Relaxed structures: amorphous SiO2/HfO2 with an oxide layer of 50% Ga and 50% Pr

Each slab has the added oxide between SiO2 below and HfO2 above. Learned potentials melted, quenched and relaxed it. DFT then relaxed only its middle, for up to 12 steps.

A slab (Ga4Hf24O108Pr4Si24), relaxed in r2SCAN:
164
Lattice="10.5 0 0 0 10.5 0 0 0 29" pbc="T T F"
O 0.076 7.246 5.233
O 2.615 6.814 5.409
O 3.907 4.44 5.814
O 7.717 6.801 5.762
O 5.443 2.107 5.9
O 1.752 9.341 5.875
O 6.523 4.466 5.951
Si 1.427 7.761 5.985
O 3.986 0.092 6.059
O 5.176 6.732 6.051
Si 3.738 6.014 6.242
Si 9.23 7.217 6.162
O 6.92 10.473 6.245
O 9.103 8.836 6.348
Si 5.208 3.607 6.377
Si 6.545 5.991 6.518
Si 5.449 0.635 6.579
Si 2.524 10.424 6.807
O 1.488 1.186 7.033
Si 8.323 10.082 7.016
O 9.348 0.839 7.218
O 10.342 3.313 7.247
O 9.539 5.99 7.206
O 1.266 7.563 7.601
Si 0.108 1.765 7.727
O 3.376 6.123 7.827
O 5.057 3.62 7.993
Si 10.142 4.735 8.027
O 5.37 0.556 8.198
O 6.45 5.825 8.169
O 2.964 9.984 8.325
O 7.96 9.428 8.442
O 1.083 5.178 8.637
Si 2.001 6.512 8.598
O 8.971 4.477 9.013
Si 5.653 4.68 9.056
Si 4.172 0.146 9.204
O 0.087 1.645 9.337
O 3.423 1.622 9.646
O 6.759 3.737 9.893
Si 8.155 9.167 10.01
O 2.282 6.74 10.18
O 4.984 5.475 10.286
O 9.689 8.847 10.326
Si 8.25 4.157 10.375
O 7.263 7.867 10.458
O 4.314 9.904 10.652
O 7.499 10.424 10.823
Si 10.338 1.952 10.908
O 2.898 3.98 10.886
Si 2.877 2.332 11.002
O 9.366 3.23 11.109
O 8.183 5.504 11.221
Si 2.456 5.506 11.325
O 1.325 2.167 11.5
Si 7.61 6.924 11.712
O 9.645 0.837 11.838
Si 5.118 5.47 11.927
Pr 0.326 7.976 11.999
O 1.08 5.641 12.14
Si 8.024 0.667 12.167
O 3.714 1.509 12.157
Si 3.733 10.352 12.154
O 7.267 2.105 12.27
O 3.646 6.025 12.301
O 2.183 9.841 12.439
O 6.202 6.551 12.498
O 5.478 4.036 12.561
O 8.63 7.46 12.813
Si 6.684 3.176 13.347
O 4.626 9.716 13.345
O 7.885 10.367 13.524
O 7.754 4.201 13.93
Ga 1.55 10.053 14.226
Pr 0.877 4.534 14.258
O 0.572 8.468 14.26
O 5.928 2.344 14.521
O 3.232 4.597 14.613
O 0.247 0.707 14.886
Pr 7.394 6.286 14.903
O 4.581 7.503 14.93
Si 4.405 9.124 14.879
O 2.819 1.831 15.06
O 9.723 5.825 15.065
Hf 4.303 3.09 15.348
O 2.91 9.584 15.377
Ga 3.729 6.072 15.699
Pr 8.352 10.407 15.653
O 5.607 9.709 15.838
O 5.474 5.031 15.931
Hf 0.012 7.453 15.899
O 8.634 8.202 15.929
Ga 1.275 1.763 16.006
O 1.798 6.19 16.006
O 1.041 3.545 16.348
O 4.408 3.132 17.343
O 0.624 8.651 17.485
O 7.066 0.68 17.605
O 0.755 0.964 17.586
O 3.698 5.78 17.723
O 7.376 6.113 17.662
O 10.364 6.173 17.719
O 3.703 0.691 17.778
Hf 1.554 4.887 17.813
O 3.692 8.629 17.76
Hf 5.355 10.048 17.834
Hf 5.685 4.706 18.002
O 7.565 3.604 18.073
Hf 2.106 9.877 18.131
Ga 8.879 4.949 18.242
O 10.293 3.826 18.633
O 2.194 3.292 19.005
O 5.779 8.528 19.063
Hf 7.188 1.935 19.193
Hf 3.845 2.171 19.189
Hf 3.709 7.247 19.205
Hf 0.404 2.064 19.276
Hf 7.382 7.399 19.297
Hf 0.179 7.561 19.272
O 8.955 8.553 19.269
O 5.521 3.288 19.529
O 1.907 6.053 19.589
O 5.495 0.731 19.684
O 9.053 1.258 19.666
O 5.483 6.033 19.655
O 1.987 8.573 19.65
O 2.048 0.778 19.767
O 8.963 5.99 19.808
O 0.267 1.964 21.384
O 3.757 1.964 21.384
O 7.263 1.959 21.381
O 0.27 7.211 21.365
O 3.753 7.212 21.366
O 7.263 7.206 21.363
O 0.265 4.682 21.577
O 3.765 4.683 21.577
O 7.264 4.677 21.567
O 0.268 9.936 21.567
O 3.763 9.936 21.567
O 7.265 9.932 21.56
Hf 5.515 0.55 21.859
Hf 9.016 0.549 21.86
Hf 2.015 0.555 21.864
Hf 2.014 5.799 21.855
Hf 5.515 5.794 21.851
Hf 9.015 5.793 21.851
Hf 7.265 8.458 22.946
Hf 0.265 3.212 22.971
Hf 3.764 3.213 22.97
Hf 7.265 3.21 22.967
Hf 0.267 8.459 22.951
Hf 3.763 8.461 22.952
O 2.014 1.917 23.346
O 5.515 1.914 23.337
O 9.014 1.912 23.339
O 2.013 7.167 23.33
O 5.513 7.165 23.317
O 9.016 7.162 23.319
O 2.015 4.362 23.39
O 5.518 4.359 23.389
O 9.011 4.357 23.388
O 2.015 9.609 23.383
O 5.517 9.605 23.378
O 9.014 9.602 23.377

A slab (Ga4Hf24O108Pr4Si24), relaxed in r2SCAN:
164
Lattice="10.5 0 0 0 10.5 0 0 0 29" pbc="T T F"
O 3.533 9.895 5.212
O 1.272 0.677 5.301
O 3.287 2.171 5.268
O 3.229 7.18 5.561
O 9.991 2.781 5.655
Si 2.821 0.724 5.815
O 2.45 4.68 5.779
O 9.232 0.253 6.004
O 5.011 3.895 5.956
Si 0.002 1.269 6.062
O 7.404 2.807 6.111
Si 3.462 3.5 6.175
Si 3.416 8.642 6.243
Si 2.376 6.126 6.473
Si 8.826 3.444 6.583
O 0.836 6.633 6.635
O 8.62 5.064 6.682
Si 6.089 3.212 6.959
O 1.993 8.897 7.038
O 7.237 9.408 7.13
O 4.726 8.61 7.176
Si 8.752 9.887 7.304
O 3.221 0.674 7.421
O 6.768 6.92 7.375
O 9.786 8.64 7.476
O 0.48 1.343 7.622
Si 0.744 7.982 7.565
O 5.498 1.942 7.781
O 3.233 3.182 7.774
Si 7.53 5.58 7.798
Si 6.188 8.374 7.793
O 6.457 4.384 8.01
O 3.021 6.167 7.988
O 9.069 2.975 8.125
Si 3.953 1.817 8.323
O 8.807 0.345 8.623
Si 9.789 1.639 8.682
O 8.412 5.893 9.091
O 1.144 7.569 9.163
Si 2.652 6.771 9.435
O 6.077 8.704 9.357
O 3.928 1.617 9.955
O 3.796 7.672 10.122
O 10.153 1.709 10.224
O 2.341 5.533 10.393
O 6.103 6.342 10.393
Si 7.72 6.118 10.546
Si 5.404 7.805 10.531
Ga 10.17 7.881 10.837
O 0.061 9.596 10.84
O 8.424 7.514 11.034
Si 10.237 0.562 11.401
O 7.962 4.82 11.402
Si 4.029 1.748 11.631
O 0.635 3.981 11.662
Si 1.473 5.384 11.726
O 0.41 6.59 11.878
O 5.75 8.411 11.96
O 1.057 1.125 12.148
O 5.462 2.421 12.108
O 2.901 2.854 12.108
O 9.002 0.655 12.421
Si 1.333 2.678 12.462
O 3.831 0.455 12.57
O 2.43 5.36 13.043
Pr 8.997 4.662 13.26
Ga 6.828 8.039 13.383
Si 6.077 2.408 13.616
O 7.626 2.839 13.715
O 7.977 6.669 13.828
O 0.604 2.953 13.877
O 6.247 0.854 14.2
Hf 8.371 0.643 14.292
O 7.872 9.206 14.391
O 5.297 8.244 14.485
Si 2.077 5.76 14.57
O 5.006 3.053 14.677
O 0.48 5.86 14.736
Pr 4.252 10.409 14.731
O 2.929 7.092 14.891
O 10.114 10.207 15.006
Pr 9.434 7.567 15.405
Si 4.423 7.373 15.519
O 2.588 4.65 15.703
Ga 4.461 4.27 15.863
O 5.168 5.967 15.871
O 8.711 1.74 16.033
Pr 0.135 3.449 15.972
O 8.817 5.089 16.077
O 1.625 1.109 16.263
Si 0.516 10.391 16.315
O 1.131 8.885 16.474
O 4.049 8.605 16.554
O 4.503 0.621 17.473
O 4.12 3.571 17.632
O 10.054 0.108 17.688
O 6.889 3.274 17.746
O 1.184 6.532 17.742
O 8.789 7.166 17.804
O 1.532 3.322 17.888
Hf 8.072 4.941 17.885
Hf 2.471 8.304 17.912
O 7.25 10.238 17.877
Hf 8.137 1.59 17.982
O 9.398 3.354 18.015
O 3.732 6.641 18.001
Hf 2.782 1.584 18.07
Hf 2.547 5.05 18.304
Ga 7.971 8.68 18.528
O 2.182 10.247 18.461
O 6.349 5.356 19.014
Hf 5.391 10.415 19.126
Hf 5.432 3.347 19.262
O 6.341 8.404 19.266
Hf 10.418 6.807 19.355
Hf 5.083 6.871 19.445
O 6.503 1.579 19.478
Hf 0.177 3.256 19.529
Hf 0.399 10.316 19.528
O 1.165 8.368 19.582
O 1.342 1.637 19.703
O 3.92 8.665 19.718
O 9.263 1.533 19.811
O 3.999 1.737 19.762
O 1.168 5.082 19.782
O 9.092 5.182 19.761
O 3.916 4.977 19.878
O 9.224 8.725 19.862
O 5.073 3.364 21.489
O 10.325 3.359 21.506
O 5.074 6.866 21.486
O 10.325 6.861 21.506
O 5.072 10.367 21.489
O 10.323 10.357 21.503
O 2.547 3.364 21.688
O 7.799 3.367 21.694
O 2.545 6.864 21.683
O 7.801 6.869 21.695
O 2.545 10.361 21.684
O 7.797 10.37 21.696
Hf 3.664 1.613 21.97
Hf 8.915 1.617 21.99
Hf 3.663 5.116 21.97
Hf 8.916 5.117 21.99
Hf 3.663 8.614 21.968
Hf 8.915 8.619 21.989
Hf 1.085 3.36 23.085
Hf 6.325 3.368 23.077
Hf 1.083 6.862 23.085
Hf 6.325 6.869 23.075
Hf 1.083 10.36 23.083
Hf 6.324 10.369 23.078
O 5.034 1.62 23.446
O 5.033 5.121 23.444
O 5.033 8.618 23.442
O 2.235 1.61 23.502
O 7.476 1.62 23.512
O 10.293 1.611 23.459
O 2.231 5.115 23.502
O 7.473 5.119 23.507
O 10.288 5.109 23.463
O 2.232 8.608 23.502
O 7.473 8.62 23.508
O 10.288 8.617 23.462

A slab (Ga4Hf24O108Pr4Si24), relaxed in r2SCAN:
164
Lattice="10.5 0 0 0 10.5 0 0 0 29" pbc="T T F"
O 6.418 1.572 5.438
O 4.098 6.416 5.439
O 6.151 4.342 5.464
O 1.29 6.825 5.483
O 8.534 3.008 5.611
O 9.166 7.465 5.583
O 7.341 9.453 5.745
O 0.769 2.7 6.01
Si 6.956 3.012 6.007
O 6.619 6.899 6.015
O 4.811 10.078 6.003
O 10.021 4.987 6.073
Si 5.498 5.743 6.071
Si 6.309 0.128 6.197
Si 10.364 6.546 6.213
Si 2.75 7.057 6.178
Si 7.791 7.989 6.298
Si 9.867 3.431 6.418
O 2.774 8.665 6.409
O 2.642 0.963 6.468
Si 3.431 10.082 6.832
Si 2.055 2.389 6.966
O 3.116 3.634 6.986
O 6.863 2.955 7.64
O 5.06 5.32 7.578
O 2.64 6.227 7.572
O 6.517 0.387 7.782
O 10.346 6.828 7.824
Si 3.524 4.917 7.931
O 8.091 8.083 7.905
O 9.66 3.035 7.993
O 3.594 10.123 8.438
O 1.585 2.335 8.524
Si 6.589 1.735 8.668
Si 9.029 7.041 8.744
O 8.13 5.674 8.918
Si 0.178 2.731 9.222
O 5.195 1.996 9.435
O 3.445 4.627 9.497
O 7.692 1.49 9.823
Si 3.641 9.714 9.969
O 10.359 1.402 10.065
O 4.773 8.577 10.129
O 0.155 3.937 10.298
O 9.606 7.182 10.252
O 5.951 4.665 10.408
Si 7.317 5.532 10.356
O 2.201 9.185 10.493
O 6.828 7.045 10.768
O 9.712 9.513 10.802
Si 4.355 4.638 10.852
O 6.985 9.695 10.932
O 3.882 0.466 10.994
Si 4.783 1.812 11
Si 6.037 8.391 11.13
Si 7.347 0.729 11.222
Si 10.088 0.477 11.305
O 8.399 4.862 11.378
O 4.084 3.147 11.518
Si 9.711 8.075 11.585
Si 9.947 4.411 11.693
O 6.115 1.51 11.903
O 3.895 5.752 11.876
Si 1.687 9.361 12.01
O 8.716 0.916 12.113
O 0.884 0.274 12.282
O 0.698 8.104 12.319
O 0.344 5.483 12.519
O 5.461 8.445 12.635
O 8.593 7.885 12.697
O 9.914 3.222 12.86
O 2.852 9.127 13.093
Pr 2.531 6.325 13.569
Si 4.437 9.111 13.687
O 4.72 0.023 14.288
Ga 10.386 4.466 14.257
Ga 8.252 7.107 14.297
O 8.772 5.35 14.362
Pr 9.081 1.654 14.539
O 1.568 4.57 14.825
O 4.119 7.97 14.79
O 7.753 10.354 14.822
O 6.714 6.514 15.181
O 3.893 5.47 15.323
O 7.055 2.854 15.434
O 10.46 0.044 15.587
O 9.267 7.738 15.693
O 9.681 3.553 15.938
Hf 7.716 4.628 15.943
Pr 2.091 9.634 15.989
Pr 5.923 0.739 16.125
O 1.483 7.346 16.076
Ga 8.941 9.536 16.066
Hf 5.003 6.81 16.278
Ga 2.542 4.665 16.391
O 3.567 0.665 16.744
O 3.405 3.239 17.146
Hf 0.028 6.92 17.279
O 4.646 8.564 17.328
O 7.543 9.656 17.283
O 6.315 5.3 17.372
O 8.91 5.483 17.54
O 1.156 5.077 17.78
O 3.796 5.82 17.779
O 9.949 8.802 17.918
O 8.379 2.215 18.015
Hf 10.074 3.426 18.047
O 5.395 2.064 18.245
Hf 4.926 4.048 18.262
O 1.776 10.22 18.323
Hf 2.963 1.488 18.381
O 1.096 2.314 18.394
O 1.155 7.345 19.075
Hf 8.057 9.074 19.114
O 6.572 7.577 19.189
Hf 4.944 8.981 19.214
Hf 7.715 5.693 19.294
Hf 2.531 5.874 19.333
Hf 7.064 1.963 19.412
Hf 0.646 9.265 19.513
O 6.55 10.441 19.5
O 6.512 3.98 19.606
O 3.916 0.196 19.747
O 3.616 4.056 19.763
O 9.209 4.129 19.756
O 9.033 7.269 19.799
O 3.799 7.397 19.846
O 9.443 10.473 19.825
O 2.528 2.082 21.424
O 7.777 2.082 21.427
O 2.528 5.584 21.424
O 7.777 5.582 21.427
O 2.528 9.082 21.424
O 7.778 9.08 21.426
O 5.057 2.081 21.622
O 10.305 2.079 21.627
O 5.057 5.58 21.621
O 10.306 5.578 21.625
O 5.056 9.081 21.621
O 10.306 9.079 21.623
Hf 3.945 0.332 21.909
Hf 9.195 0.327 21.911
Hf 3.944 3.832 21.907
Hf 9.193 3.828 21.912
Hf 3.944 7.331 21.907
Hf 9.193 7.328 21.912
Hf 1.281 2.078 23.011
Hf 6.53 2.079 23.012
Hf 1.281 5.578 23.012
Hf 6.53 5.58 23.012
Hf 1.282 9.077 23.01
Hf 6.529 9.08 23.011
O 0.136 0.327 23.437
O 2.578 0.33 23.381
O 5.385 0.331 23.433
O 7.827 0.329 23.384
O 0.136 3.829 23.439
O 2.576 3.83 23.38
O 5.385 3.832 23.435
O 7.826 3.832 23.385
O 0.137 7.328 23.436
O 2.578 7.331 23.383
O 5.386 7.331 23.433
O 7.827 7.331 23.386

A slab (Ga4Hf24O108Pr4Si24), relaxed in r2SCAN:
164
Lattice="10.5 0 0 0 10.5 0 0 0 29" pbc="T T F"
O 5.259 4.156 5.345
O 2.559 4.74 5.276
O 4.433 6.752 5.29
O 10.474 4.151 5.613
Si 4.066 5.213 5.723
O 2.59 8.597 5.722
O 5.955 1.586 5.83
O 5.133 9.379 5.785
O 7.864 3.404 6.023
O 10.284 9.016 6
Si 4.122 8.143 6.129
Si 6.244 3.152 6.21
Si 1.242 4.993 6.227
O 0.971 6.608 6.259
O 7.634 10.082 6.287
Si 6.064 0.06 6.444
Si 1.165 8.214 6.43
Si 9.262 3.897 6.688
Si 8.955 9.348 6.926
O 3.843 5.244 7.322
O 9.126 5.378 7.329
O 8.441 7.936 7.5
O 4.256 7.725 7.727
O 5.896 3.523 7.756
O 1.379 4.453 7.779
O 5.434 0.229 7.944
O 9.848 2.943 7.902
O 1.408 8.662 7.963
O 6.817 6.023 8.103
O 9.446 10.3 8.14
Si 8.358 6.497 8.18
Si 3.867 6.323 8.516
Si 6.134 4.733 8.817
Si 0.545 3.571 8.876
O 2.581 6.762 9.399
Si 1.7 8.132 9.438
Si 5.853 0.391 9.524
O 7.447 0.81 9.538
O 4.861 5.514 9.531
O 1.544 2.532 9.639
Si 8.792 10.44 9.629
O 8.716 6.471 9.766
O 7.126 4.226 9.965
O 10.385 4.422 10.05
O 8.338 8.904 10.055
O 0.346 7.795 10.236
O 2.286 9.386 10.234
O 5.104 1.637 10.267
O 5.634 9.523 10.318
Si 9.321 7.691 10.616
O 9.762 0.347 10.852
Si 2.014 2.455 11.195
O 3.437 3.137 11.542
Si 7.209 4.369 11.582
Si 4.882 2.338 11.732
Si 10.223 4.298 11.652
O 2.142 0.969 11.765
Si 2.192 9.862 11.771
Pr 6.472 8.217 11.87
O 8.695 3.794 12.028
O 0.862 3.181 12.149
O 6.009 3.447 12.101
O 7.14 5.875 12.203
O 8.99 7.994 12.199
O 10.427 5.692 12.353
O 3.548 9.249 12.367
Ga 9.754 9.866 12.416
O 0.978 9.41 12.751
O 4.882 1.324 12.956
O 3.521 7.082 13.696
O 8.577 10.281 13.711
Si 3.961 8.616 13.789
O 5.547 8.93 13.865
Pr 8.891 5.995 13.974
O 4.45 4.831 14.725
Pr 1.622 3.055 14.806
O 7.315 4.328 14.84
O 1.85 5.279 14.753
O 9.774 3.661 14.903
Si 3.283 5.966 14.903
Pr 5.387 0.624 14.986
O 3.327 9.538 14.965
O 0.453 0.854 15.254
O 7.038 6.964 15.291
Ga 5.955 5.434 15.496
Hf 9.057 0.028 15.591
Si 8.362 3.354 15.584
O 3.479 1.831 15.723
O 7.676 1.827 15.659
Hf 1.647 9.916 15.941
O 10.398 8.867 16.068
O 3.672 6.784 16.222
O 7.728 9.423 16.501
O 8.411 3.699 17.195
O 5.97 5.766 17.331
Hf 7.064 7.611 17.26
O 1.989 0.542 17.533
O 5.432 0.762 17.52
O 1.627 3.059 17.451
O 5.372 3.249 17.519
O 1.458 5.873 17.456
O 8.902 6.541 17.461
O 2.04 8.499 17.534
O 9.177 1.071 17.621
O 5.249 8.453 17.599
Hf 3.594 2.115 17.742
Hf 0.239 7.367 17.732
Hf 7.041 2.218 17.917
Ga 3.658 7.49 17.908
Ga 0.158 2.163 18.191
Hf 1.709 4.715 18.983
Hf 5.354 4.806 18.995
Hf 8.702 5.037 18.992
O 7.316 8.924 19.041
O 0.005 8.951 19.035
O 3.511 3.718 19.065
Hf 5.417 9.907 19.058
Hf 8.879 10.143 19.138
O 10.352 3.726 19.15
Hf 1.965 9.912 19.182
O 7.131 3.659 19.334
O 3.686 6.212 19.305
O 3.664 8.901 19.442
O 3.615 0.94 19.478
O 7.161 0.945 19.504
O 7.098 6.231 19.521
O 0.058 6.256 19.523
O 0.26 0.942 19.585
O 1.875 5.087 21.165
O 5.376 5.087 21.165
O 8.877 5.087 21.164
O 1.876 10.336 21.166
O 5.375 10.336 21.166
O 8.878 10.336 21.167
O 1.876 2.361 21.358
O 5.376 2.362 21.361
O 8.873 2.362 21.358
O 1.875 7.613 21.357
O 5.376 7.613 21.36
O 8.875 7.613 21.358
Hf 0.124 1.247 21.648
Hf 3.625 1.247 21.649
Hf 7.125 1.247 21.649
Hf 0.125 6.497 21.647
Hf 3.625 6.498 21.647
Hf 7.125 6.498 21.648
Hf 1.876 3.833 22.748
Hf 5.376 3.834 22.748
Hf 8.875 3.834 22.748
Hf 1.876 9.083 22.749
Hf 5.376 9.083 22.75
Hf 8.877 9.083 22.75
O 0.124 5.128 23.121
O 3.624 5.127 23.121
O 7.127 5.127 23.121
O 0.126 10.378 23.123
O 3.625 10.377 23.124
O 7.125 10.376 23.123
O 0.125 2.686 23.171
O 3.626 2.686 23.174
O 7.125 2.685 23.176
O 0.126 7.935 23.173
O 3.625 7.935 23.173
O 7.126 7.935 23.175

A slab (Ga4Hf24O108Pr4Si24), relaxed in r2SCAN:
164
Lattice="10.5 0 0 0 10.5 0 0 0 29" pbc="T T F"
O 8.712 0.802 5.267
O 3.571 0.845 5.434
O 0.924 1.578 5.382
O 3.072 6.178 5.423
O 9.361 3.34 5.509
O 2.744 3.464 5.523
O 8.337 8.736 5.709
O 6.132 10.405 5.665
Si 9.87 1.815 5.847
O 0.664 5.128 5.831
O 8.807 6.131 5.919
O 4.128 8.732 5.893
Si 2.43 1.911 5.951
Si 7.721 10.218 6.011
Si 2.249 4.91 6.072
Si 4.583 10.281 6.192
Si 9.651 4.77 6.253
Si 3.612 7.319 6.479
Si 8.448 7.494 6.749
O 4.711 6.505 7.358
O 7.008 7.413 7.443
O 9.931 1.533 7.451
O 2.352 7.602 7.489
O 2.51 1.845 7.578
O 7.852 10.403 7.623
O 2.392 4.998 7.696
O 4.439 0.126 7.795
O 9.295 4.494 7.826
O 9.434 7.773 8.027
O 7.606 2.42 8.119
O 6.715 4.896 8.207
Si 6.062 6.389 8.218
Si 8.604 1.15 8.304
Si 2.115 6.365 8.528
Si 3.667 1.329 8.597
Si 7.96 3.932 8.578
O 4.771 2.489 8.973
O 0.617 6.114 8.96
Si 9.892 7.056 9.386
O 9.033 0.631 9.747
O 5.744 7 9.706
O 3.067 6.505 9.814
O 8.616 6.299 9.925
O 3 0.833 9.983
O 8.118 3.724 10.23
Si 4.337 3.333 10.389
O 5.043 4.822 10.468
Si 4.461 6.365 10.53
O 2.769 3.728 10.635
O 0.124 7.87 10.624
O 0.176 3.734 10.688
O 2.899 8.939 11.104
O 0.75 0.233 11.225
Si 9.633 0.392 11.22
Si 2.373 10.476 11.229
Si 9.274 3.331 11.335
Si 1.488 4.107 11.611
O 4.991 2.566 11.661
Pr 7.31 5.987 11.658
O 9.304 1.835 11.922
O 1.226 5.734 11.916
Si 0.245 7.028 12.024
O 4.633 6.981 12.009
O 8.917 9.719 12.03
O 8.858 4.251 12.635
O 9.232 6.971 12.599
Ga 3.835 8.71 12.64
O 2.858 0.312 12.738
O 1.453 3.258 12.94
Si 5.052 3.174 13.182
O 4.181 4.538 13.213
O 0.851 8.019 13.263
O 6.581 3.744 13.459
Ga 9.439 8.916 13.57
O 5.164 9.399 13.646
O 6.589 6.603 13.806
Si 8.098 3.81 14.063
Pr 1.206 1.364 14.157
O 4.617 2.059 14.223
Hf 4.719 6.115 14.231
O 3.203 7.59 14.199
O 8.619 2.423 14.579
O 9.721 10.468 14.64
Si 1.622 7.436 14.665
Hf 4.719 0.244 14.957
O 1.331 5.928 15.078
O 9.075 7.95 15.067
O 8.437 4.967 15.181
Ga 7.726 6.733 15.266
O 2.834 0.138 15.557
O 5.125 5.097 15.786
O 1.236 8.461 15.847
Hf 8.415 0.914 15.922
O 6.416 0.794 15.961
O 0.902 2.519 16.108
O 6.616 7.536 16.425
Pr 0.129 4.707 16.527
Ga 9.948 8.57 16.671
O 8.547 9.764 17.21
O 9.126 2.224 17.26
O 4.654 9.946 17.29
O 9.62 6.858 17.441
Hf 2.377 9.766 17.376
O 0.433 10.22 17.42
O 4.057 3.057 17.606
O 6.496 3.079 17.591
Hf 5.326 4.742 17.709
O 4.454 6.705 17.756
Hf 5.452 1.409 17.972
Hf 0.526 1.709 17.957
Hf 5.723 8.29 17.961
O 2.092 8.083 18.411
O 2.393 1.02 18.46
O 1.241 3.518 18.594
O 7.025 5.469 18.663
O 7.048 0.826 18.966
Pr 8.136 3.199 19.169
Hf 8.622 6.691 19.233
O 7.263 8.371 19.189
Hf 3.053 2.942 19.306
Hf 8.584 10.029 19.292
Hf 3.275 6.898 19.357
O 4.059 4.839 19.555
O 9.79 1.274 19.669
O 9.599 5.006 19.718
O 4.594 1.632 19.767
O 4.571 8.271 19.77
O 9.732 8.409 19.793
O 3.248 3.14 21.424
O 8.502 3.158 21.423
O 3.253 6.629 21.43
O 8.505 6.657 21.422
O 8.499 10.146 21.431
O 3.247 10.152 21.433
O 5.776 3.149 21.611
O 0.524 3.151 21.625
O 5.778 6.645 21.613
O 0.532 6.652 21.622
O 0.525 10.148 21.638
O 5.771 10.15 21.627
Hf 4.655 1.4 21.913
Hf 9.913 1.401 21.916
Hf 4.657 4.895 21.907
Hf 9.912 4.903 21.909
Hf 4.664 8.394 21.911
Hf 9.912 8.398 21.92
Hf 1.996 3.147 23.012
Hf 7.241 3.153 23.004
Hf 1.996 6.643 23.014
Hf 7.246 6.648 23.004
Hf 1.997 10.147 23.021
Hf 7.244 10.15 23.012
O 0.845 1.401 23.446
O 3.286 1.4 23.39
O 6.093 1.406 23.436
O 8.532 1.407 23.378
O 0.843 4.901 23.442
O 3.286 4.886 23.384
O 6.091 4.899 23.433
O 8.533 4.907 23.374
O 3.288 8.39 23.378
O 6.097 8.396 23.435
O 8.536 8.399 23.387
O 0.847 8.393 23.451

A slab (Ga4Hf24O108Pr4Si24), relaxed in r2SCAN:
164
Lattice="10.5 0 0 0 10.5 0 0 0 29" pbc="T T F"
O 4.519 5.859 5.157
O 6.736 7.377 5.296
O 4.384 8.617 5.259
O 4.951 3.143 5.492
O 8.844 5.83 5.635
O 5.227 0.574 5.694
Si 5.155 7.275 5.68
O 8.979 3.137 5.833
O 2.621 10.382 5.946
O 0.638 4.596 6.091
Si 4.517 4.554 6.148
Si 8.043 7.101 6.231
Si 4.161 9.939 6.165
O 8.569 0.456 6.34
O 9.036 8.365 6.293
O 1.422 2.11 6.401
Si 9.541 4.578 6.35
Si 5.426 1.963 6.509
O 3.075 4.313 6.842
Si 8.461 1.982 6.855
Si 1.598 0.597 6.982
Si 1.624 3.633 6.955
O 6.899 2.22 7.074
Si 9.264 9.726 7.13
O 0.322 10.137 7.174
O 5.689 4.797 7.255
O 5.017 7.252 7.307
O 7.51 6.721 7.729
O 4.37 9.854 7.805
O 4.508 1.939 7.863
O 9.303 4.631 7.984
Si 6.006 6.187 8.027
O 9.339 2.092 8.237
O 2.257 0.732 8.46
O 1.1 3.578 8.508
Si 3.866 0.668 8.646
O 8.564 9.489 8.597
Si 10.008 3.449 8.869
O 5.671 6.143 9.553
O 4.335 0.61 10.163
Si 8.684 9.245 10.21
O 9.967 3.687 10.447
O 9.973 8.342 10.623
O 8.932 0.234 10.82
Si 4.919 5.663 10.862
O 7.337 8.612 10.928
O 3.333 5.779 10.992
O 5.356 4.122 11.088
Pr 1.702 4.206 11.216
O 2.514 2.155 11.331
O 7.308 2.261 11.254
Si 3.711 1.15 11.571
O 7.828 6.145 11.584
O 5.379 6.829 11.941
Si 8.268 1.146 11.957
Si 6.023 2.954 11.985
O 0.275 6.175 11.994
Si 6.953 7.396 11.983
Si 0.031 7.768 12.06
O 4.928 1.863 12.377
O 1.571 8.386 12.353
O 3.325 10.314 12.398
Pr 8.977 4.636 12.639
O 9.437 2.011 12.774
O 7.543 0.278 13.081
O 0.879 0.301 13.243
Si 2.058 9.729 13.184
O 6.679 3.655 13.264
O 9.624 8.364 13.27
Pr 3.346 6.783 13.45
O 6.957 7.907 13.537
O 2.388 4.647 13.582
Si 10.468 1.431 13.922
Ga 8.175 9.305 13.914
O 0.853 2.694 14.319
O 0.033 5.114 14.576
O 7.895 5.527 14.628
O 2.599 9.137 14.582
Si 1.375 4.192 14.784
O 5.215 6.015 14.96
O 9.627 0.682 15.101
Hf 6.355 4.125 15.212
O 2.598 6.742 15.59
O 7.316 9.331 15.579
Hf 6.901 7.212 15.739
Ga 9.34 5.652 15.861
O 4.994 0.968 15.962
O 7.481 2.581 15.984
O 4.541 3.823 16.09
O 1.869 4.15 16.31
Hf 2.096 8.563 16.492
O 0.304 9.335 16.54
Hf 6.787 0.559 16.563
O 8.701 7.181 16.62
Si 10.138 0.318 16.664
Hf 4.026 5.806 16.767
O 6.93 5.084 16.891
O 0.625 1.472 17.131
Ga 4.313 2.276 17.055
O 5.358 7.496 17.068
O 9.656 4.592 17.289
O 8.813 0.4 17.638
O 3.079 9.779 17.707
Hf 7.889 3.505 17.876
O 6.108 2.204 18.029
O 2.885 7.255 17.962
Hf 0.982 3.377 18.086
O 2.891 2.158 18.181
O 6.134 10.038 18.225
O 4.425 5.074 18.601
Hf 4.542 8.666 18.627
O 9.558 2.847 18.792
O 1.519 4.937 19.093
Pr 9.399 6.508 19.291
O 0.668 10.175 19.395
Hf 2.364 0.625 19.496
O 7.314 4.539 19.506
Hf 9.696 1.024 19.616
Hf 5.872 1.021 19.698
Ga 2.385 6.459 19.715
O 4.216 10.276 19.934
O 0.977 2.116 20.043
O 7.751 1.619 20.112
Hf 5.526 4.691 20.13
O 4.188 7.341 20.108
O 0.865 7.421 20.111
O 4.71 2.669 20.184
O 7.769 7.56 20.166
O 2.558 6.162 21.738
O 6.051 6.157 21.742
O 9.55 6.158 21.739
O 2.562 0.905 21.762
O 6.054 0.903 21.764
O 9.549 0.903 21.765
O 2.558 3.432 21.948
O 2.561 8.689 21.936
O 6.063 8.687 21.939
O 9.558 8.687 21.937
O 6.054 3.43 21.958
O 9.554 3.429 21.953
Hf 0.807 2.317 22.245
Hf 4.306 2.314 22.25
Hf 0.809 7.572 22.216
Hf 4.31 7.569 22.218
Hf 7.809 7.569 22.22
Hf 7.803 2.316 22.251
Hf 2.558 4.91 23.327
Hf 6.054 4.91 23.334
Hf 9.556 4.91 23.329
Hf 2.561 10.148 23.34
Hf 6.061 10.148 23.343
Hf 9.559 10.147 23.342
O 0.808 0.943 23.715
O 4.308 0.942 23.724
O 7.803 0.944 23.725
O 0.805 6.202 23.688
O 4.303 6.202 23.695
O 7.803 6.202 23.697
O 0.808 3.762 23.763
O 4.303 3.76 23.77
O 7.806 3.762 23.768
O 0.81 8.999 23.754
O 4.312 8.998 23.754
O 7.813 8.999 23.759
